Relaxed point defects in Ca2CdN2 (I4/mmm)

Each is one defect in a periodic cell, named by the atoms that it adds and removes. Nearby atoms may have rearranged, and its site needn't be the most stable one. Unless it was free, the lattice is the bulk crystal's, which may come from another functional.

One N vacancy (Ca24Cd12N23), relaxed in r2SCAN+rVV10:
59
Lattice="3.5545 0 -13.399 -8.8863 5.3318 6.6995 17.7726 0 -13.399" pbc="T T T"
N 17.817 0 -23.96
Ca 17.764 0 -21.592
N 15.989 1.779 -21.379
Cd 12.428 1.811 -19.32
Cd 15.993 1.766 -19.329
N 8.869 1.769 -17.275
N 12.427 1.818 -17.257
N 15.984 1.769 -17.268
Ca 10.649 0 -17.054
Ca 14.21 0 -17.052
Ca 17.764 0 -17.072
Ca 10.551 3.454 -17.063
Ca 8.852 1.761 -14.867
Ca 12.43 1.776 -14.88
N 7.094 0 -14.677
N 10.643 0 -14.678
N 14.207 0 -14.677
N 17.765 0 -14.676
N 7.102 3.552 -14.679
N 10.671 3.573 -14.707
Cd 7.048 0 -12.618
Cd 10.65 0 -12.623
Cd 14.242 0 -12.621
Cd 3.542 3.521 -12.62
Cd 10.648 3.546 -12.638
Cd 7.107 3.566 -12.629
Cd 3.548 0 -12.542
N 7.036 0 -10.557
N 10.649 0 -10.566
N 3.541 3.514 -10.558
N 10.649 3.545 -10.586
N -0.017 3.563 -10.575
N 7.098 3.563 -10.568
Ca 8.883 1.777 -10.355
Ca 12.41 1.777 -10.356
Ca 1.665 1.878 -10.363
Ca 5.42 1.88 -10.355
Ca 7.098 0 -8.181
Ca 10.645 0 -8.174
Ca -0.034 3.571 -8.168
Ca 3.544 3.556 -8.181
Ca 7.129 3.581 -8.161
Ca 10.637 3.566 -8.179
Ca 3.536 0 -8.042
N 1.784 1.759 -8.008
N 5.294 1.756 -7.999
N 8.869 1.778 -7.976
Cd 1.762 1.786 -5.939
Cd 5.308 1.769 -5.936
N 1.763 1.787 -3.887
Ca 3.529 0 -3.66
Ca -3.466 3.452 -3.656
Ca -0.003 3.554 -3.655
Ca 3.524 3.555 -3.657
Ca -1.758 1.75 -1.461
Ca 1.751 1.765 -1.48
N -3.592 3.575 -1.299
N -0.018 3.554 -1.277
Cd -3.578 3.563 0.764
